Relaxed surfaces of Sr3Nb2O8 (R-3)

Miller indices refer to the conventional cell with roughly a = 5.8 Å, c = 20.1 Å. A slab's termination, or an adsorbate's site, needn't be the most stable one. Unless it was free, the lattice is the bulk crystal's, which may come from another functional.

A (01-15) slab (8 Nb, 32 O and 12 Sr atoms), relaxed in r2SCAN+rVV10 with the first 20 atoms held:
52
Lattice="5.869 0 0 2.9345 10.7977 0 0 0 27.5288" pbc="T T F"
O 3.299 2.78 11.665
Sr 2.934 5.257 12.116
Nb 5.869 7.404 12.1
Sr 2.934 9.633 12.189
Nb 2.934 1.064 12.277
Sr 5.869 3.211 12.261
O 5.504 5.688 12.712
O 1.258 0.997 13.074
O 4.246 0.502 13.465
O 5.869 8.53 13.525
O 2.934 6.748 14.003
O 1.623 3.979 14.063
O 4.611 3.483 14.455
O 3.299 9.59 14.816
Sr 5.869 1.269 15.268
Nb 2.934 3.416 15.252
Sr 5.869 5.645 15.34
Nb 2.934 7.875 15.428
Sr 5.869 10.022 15.412
O 2.57 1.701 15.864
O 6.547 4.022 7.809
O 1.448 0.607 7.923
O 4.204 1.121 8.268
O 6.304 6.992 8.516
Sr 5.92 9.644 8.814
Nb 5.825 0.638 8.969
Sr 2.559 2.833 9.018
Nb 5.907 5.206 8.995
Sr 2.835 7.202 9.272
O 4.065 5.001 9.419
O 8.473 9.63 9.449
O 0.479 1.691 10.402
O 7.009 4.758 10.433
O 4.522 7.91 10.926
O 5.966 10.616 10.948
O 7.589 7.5 11.387
O 7.083 7.779 16.142
O 2.837 4.662 16.581
O 4.281 7.369 16.603
O 5.39 2.79 17.126
O 7.663 10.521 17.096
O 6.199 5.649 18.08
O 4.738 10.277 18.11
Sr 5.969 8.077 18.257
Sr 3.31 1.648 18.511
Nb 2.896 10.072 18.534
Nb 5.913 3.843 18.56
Sr 2.884 5.635 18.715
O 2.499 8.287 19.012
O 1.665 3.36 19.261
O 4.421 3.873 19.606
O 5.191 0.459 19.72

A (10-11) slab (12 Nb, 48 O and 18 Sr atoms), relaxed in r2SCAN+rVV10 with the first 28 atoms held:
78
Lattice="7.5042 0 0 -2.9141 10.8033 0 0 0 30.1822" pbc="T T F"
Sr 2.295 2.213 12.627
Sr 4.59 7.615 12.627
O -0.039 1.442 13.626
Sr 6.297 3.701 13.59
O 2.256 6.843 13.626
Sr 1.088 9.103 13.59
O 4.344 0.946 13.74
O -0.865 6.348 13.74
O 1.23 4.032 14.239
O 4.151 4.613 14.18
O 3.525 9.434 14.239
O -1.059 10.015 14.18
Nb 2.53 5.302 14.626
Nb -2.679 10.703 14.626
Nb 4.355 1.338 15.556
Nb -0.854 6.74 15.556
O 5.655 2.607 15.943
O 0.446 8.009 15.943
O 2.735 2.027 16.002
O 5.03 7.428 16.002
O 0.246 0.292 16.442
O 2.541 5.693 16.442
Sr 0.588 2.938 16.592
O -0.58 5.198 16.556
Sr 2.883 8.34 16.592
O 1.715 10.6 16.556
Sr 4.59 4.427 17.555
Sr -0.619 9.828 17.555
O -0.094 4.6 8.351
Sr -2.896 10.74 8.359
O 1.483 1.957 8.492
Sr -1.061 6.867 8.669
Sr 3.889 1.635 8.817
O -0.778 9.58 8.803
O 2.29 10.151 8.846
O 4.013 4.068 8.951
O 4.248 8.061 9.017
Nb 0.283 3.133 9.329
O 6.319 1.954 9.374
O 1.181 7.306 9.401
Nb 2.563 8.495 9.664
Nb 4.412 4.642 10.624
Nb -0.771 9.917 10.61
O -1.525 5.655 10.747
O -2.452 10.615 10.865
O 3.331 0.506 11.006
O 0.794 3.529 11.104
O 3.186 5.852 11.267
O 2.596 8.931 11.48
Sr 5.799 0.737 11.627
Sr 0.783 6.108 11.612
O 4.595 3.096 11.689
O -0.56 8.402 11.655
O 2.236 3.64 18.527
O 4.585 8.945 18.493
Sr 6.295 0.501 18.556
Sr 0.893 5.933 18.57
O 6.585 3.11 18.702
O -1.51 6.189 18.915
O 0.882 8.512 19.078
O 1.259 0.732 19.176
O 4.128 1.426 19.317
O 3.201 6.387 19.435
Nb 2.447 2.125 19.572
Nb 4.768 7.399 19.558
Nb -0.887 3.547 20.518
O 0.495 4.735 20.782
O 2.861 10.088 20.808
Nb 1.393 8.909 20.854
O 4.932 3.98 21.166
O 5.167 7.974 21.232
O 6.891 1.891 21.336
O 2.454 2.461 21.379
Sr -2.213 10.407 21.365
Sr 2.737 5.174 21.513
O 0.193 10.084 21.691
Sr 4.572 1.302 21.824
O 1.77 7.441 21.831

A (01-12) slab (6 Nb, 24 O and 9 Sr atoms), relaxed in r2SCAN+rVV10:
39
Lattice="5.869 0 0 0 7.5042 0 0 0 28.7344" pbc="T T F"
O 3.666 2.517 7.584
Sr 5.691 3.623 8.275
O 3.495 7.251 8.776
Nb 3.036 1.507 8.967
O 1.182 1.817 9.303
O 1.279 5.231 9.508
O 4.485 4.905 9.933
Sr 5.68 7.273 10.156
O 4.173 2.002 10.373
Nb 2.801 5.406 10.567
O 2.819 6.975 11.534
Sr 5.835 3.571 11.608
O 2.458 4.135 11.903
O 0.367 1.174 12.343
O 5.755 5.817 12.513
Sr 2.937 1.706 12.574
Nb 5.857 7.314 13.539
O 4.583 3.291 13.872
O 4.169 0.066 14.256
Sr 2.934 5.209 14.367
O 1.7 2.848 14.478
O 1.286 7.127 14.862
Nb 0.012 3.104 15.195
Sr 2.932 1.208 16.16
O 0.114 4.601 16.221
O 5.502 1.74 16.392
O 3.411 6.283 16.832
Sr 0.034 6.847 17.127
O 3.05 3.443 17.201
Nb 3.068 5.012 18.167
O 1.696 0.913 18.361
Sr 0.189 3.145 18.578
O 1.384 5.513 18.801
O 4.59 5.188 19.227
O 4.687 1.097 19.431
Nb 2.833 1.407 19.768
O 2.374 3.167 19.959
Sr 0.178 6.795 20.459
O 2.203 0.398 21.15

A (11-23) slab (8 Nb, 32 O and 12 Sr atoms), relaxed in r2SCAN+rVV10 with the first 22 atoms held:
52
Lattice="7.5042 0 0 2.2951 9.9029 0 0 0 27.4998" pbc="T T F"
O 7.543 4.679 11.737
O 8.569 9.01 11.687
Nb 3.149 2.748 11.823
O 5.649 9.126 12.26
Sr 5.209 5.749 12.406
O 4.77 2.373 12.553
Nb 7.269 8.75 12.989
O 1.849 2.488 13.125
O 2.875 6.82 13.075
Sr 6.916 1.876 13.518
O 7.258 6.982 13.557
O 3.161 9.734 13.943
Sr 1.207 4.938 13.982
O 6.274 4.325 14.375
O 7.543 9.896 14.424
Nb 3.149 7.966 14.511
O 3.354 4.44 14.947
Sr 2.914 1.064 15.094
O 4.77 7.59 15.24
Nb 4.974 4.065 15.676
O 0.58 2.134 15.763
O 1.849 7.706 15.812
O 4.767 6.179 7.91
Sr 3.545 4.283 8.705
O 6.088 8.993 8.745
O 1.099 4.235 9.134
Nb 5.257 7.402 9.181
O 5.569 3.325 9.492
Sr 5.131 0.719 9.974
O 3.628 7.646 10.124
Nb 7.273 3.595 10.231
O 2.947 1.671 10.349
O 6.413 6.573 10.374
O 7.441 1.83 10.829
Sr 8.991 6.527 10.846
O 3.224 4.539 11.25
Sr 3.565 9.746 11.299
Sr 6.854 6.97 16.201
O 4.9 2.274 16.25
Sr 6.636 0.286 16.654
O 8.186 4.983 16.671
O 1.71 0.241 17.125
O 5.176 5.142 17.151
Nb 0.85 3.219 17.269
O 6.791 9.07 17.376
Sr 2.992 6.094 17.526
O 2.554 3.488 18.008
Nb 5.161 9.314 18.319
O 7.024 2.578 18.366
Sr 4.578 2.53 18.795
O 4.33 7.723 18.755
O 3.356 0.634 19.59
